Relaxed surfaces of VPd3 (I4/mmm)

Miller indices refer to the conventional cell with roughly a = 3.9 Å, c = 7.8 Å. A slab's termination, or an adsorbate's site, needn't be the most stable one. Unless it was free, the lattice is the bulk crystal's, which may come from another functional.

A (112) slab (18 Pd and 6 V atoms), relaxed in r2SCAN:
24
Lattice="4.7685 0 0 0 5.4373 0 0 0 25.7403" pbc="T T F"
Pd 1.562 0 7.232
Pd 3.98 1.349 7.279
Pd 3.98 4.089 7.279
V 1.572 2.719 7.433
V 0.013 0 9.439
Pd 2.394 1.348 9.537
Pd 4.753 2.719 9.528
Pd 2.394 4.089 9.537
Pd 0.824 1.358 11.747
V 3.216 2.719 11.75
Pd 0.824 4.08 11.747
Pd 3.218 0 11.762
V 1.651 0 13.99
Pd 4.042 1.361 13.993
Pd 1.649 2.719 13.978
Pd 4.042 4.076 13.993
Pd 0.114 0 16.212
Pd 2.473 1.371 16.203
Pd 2.473 4.067 16.203
V 0.085 2.719 16.301
V 3.294 0 18.308
Pd 0.887 1.37 18.462
Pd 3.304 2.719 18.508
Pd 0.887 4.067 18.462

A (001) slab (18 Pd and 6 V atoms), relaxed in r2SCAN:
24
Lattice="5.4493 0 0 0 5.4373 0 0 0 26.3002" pbc="T T F"
Pd 4.087 1.359 7.594
Pd 4.087 4.078 7.594
Pd 2.274 0 9.009
Pd 0.451 2.719 9.009
V 5.32 0 9.358
V 2.855 2.719 9.358
Pd 4.087 1.359 11.135
Pd 4.087 4.078 11.135
Pd 1.363 1.359 11.218
Pd 1.363 4.078 11.218
V 2.706 0 13.15
Pd 5.394 0 13.15
V 0.019 2.719 13.15
Pd 2.78 2.719 13.15
Pd 1.363 1.359 15.082
Pd 1.363 4.078 15.082
Pd 4.087 1.359 15.165
Pd 4.087 4.078 15.165
V 5.32 0 16.942
V 2.855 2.719 16.942
Pd 2.274 0 17.291
Pd 0.451 2.719 17.291
Pd 4.087 1.359 18.706
Pd 4.087 4.078 18.706

A (114) slab (48 Pd and 16 V atoms, net moment 0.6 μB), relaxed in r2SCAN:
64
Lattice="5.4493 0 0 0 13.3984 0 0 0 27.2651" pbc="T T F"
Pd 2.725 0.269 7.378
V 0 13.231 7.507
Pd 1.388 11.155 8.072
Pd 4.061 11.155 8.072
Pd 1.358 4.265 8.196
Pd 4.091 4.265 8.196
Pd 0 2.031 8.63
Pd 2.725 8.912 8.814
V 2.725 2.223 9.016
V 0 8.956 8.973
Pd 1.366 6.656 9.589
Pd 4.084 6.656 9.589
Pd 1.381 13.347 9.755
Pd 4.068 13.347 9.755
V 0 4.398 10.442
V 2.725 11.02 10.405
Pd 0 11.103 10.433
Pd 2.725 4.478 10.5
Pd 1.349 2.19 11.244
Pd 4.1 2.19 11.244
Pd 1.368 8.837 11.258
Pd 4.081 8.837 11.258
Pd 0 6.58 11.973
V 2.725 6.619 12.034
V 0 13.322 12.081
Pd 2.725 13.358 12.11
Pd 1.364 11.086 12.8
Pd 4.085 11.086 12.8
Pd 1.363 4.354 12.886
Pd 4.087 4.354 12.886
Pd 0 2.101 13.633
V 0 8.811 13.596
Pd 2.725 8.852 13.632
V 2.725 2.142 13.669
Pd 1.362 6.599 14.38
Pd 4.087 6.599 14.38
Pd 1.36 13.265 14.465
Pd 4.089 13.265 14.465
V 0 4.334 15.231
Pd 0 10.994 15.155
V 2.725 11.03 15.184
Pd 2.725 4.373 15.292
Pd 1.357 2.116 16.007
Pd 4.093 2.116 16.007
Pd 1.376 8.763 16.021
Pd 4.074 8.763 16.021
Pd 0 6.475 16.766
V 2.725 6.555 16.823
Pd 2.725 13.249 16.832
V 0 13.332 16.86
Pd 1.343 11.005 17.51
Pd 4.106 11.005 17.51
Pd 1.359 4.297 17.676
Pd 4.09 4.297 17.676
V 0 8.731 18.249
V 2.725 1.997 18.292
Pd 0 2.041 18.451
Pd 2.725 8.923 18.635
Pd 1.367 6.689 19.069
Pd 4.083 6.689 19.069
Pd 1.336 13.197 19.193
Pd 4.113 13.197 19.193
V 2.725 11.121 19.758
Pd 0 10.684 19.887

A (116) slab (30 Pd and 10 V atoms), relaxed in r2SCAN:
40
Lattice="5.4373 0 0 0 9.0624 0 0 0 25.1492" pbc="T T F"
Pd 0 3.512 7.307
Pd 1.365 7.616 7.436
Pd 4.072 7.616 7.436
V 2.719 3.103 7.521
Pd 2.719 5.465 8.194
Pd 1.337 1.169 8.369
Pd 4.101 1.169 8.369
V 0 5.736 8.576
V 2.719 8.125 9.619
Pd 1.342 3.604 9.7
Pd 4.095 3.604 9.7
Pd 0 8.235 9.666
Pd 2.719 1.482 10.743
V 0 1.541 10.83
Pd 1.373 6.088 10.764
Pd 4.064 6.088 10.764
Pd 0 4.039 12.021
V 2.719 3.978 12.002
Pd 1.359 8.511 12.03
Pd 4.078 8.511 12.03
Pd 1.359 1.932 13.119
Pd 4.078 1.932 13.119
Pd 2.719 6.404 13.128
V 0 6.465 13.147
V 2.719 8.901 14.319
Pd 1.345 4.354 14.385
Pd 4.092 4.354 14.385
Pd 0 8.96 14.406
Pd 1.377 6.838 15.449
Pd 4.061 6.838 15.449
Pd 2.719 2.207 15.483
V 0 2.317 15.53
V 2.719 4.707 16.574
Pd 1.382 0.211 16.78
Pd 4.055 0.211 16.78
Pd 0 4.978 16.955
V 0 7.34 17.629
Pd 1.353 2.826 17.713
Pd 4.084 2.826 17.713
Pd 2.719 6.931 17.842
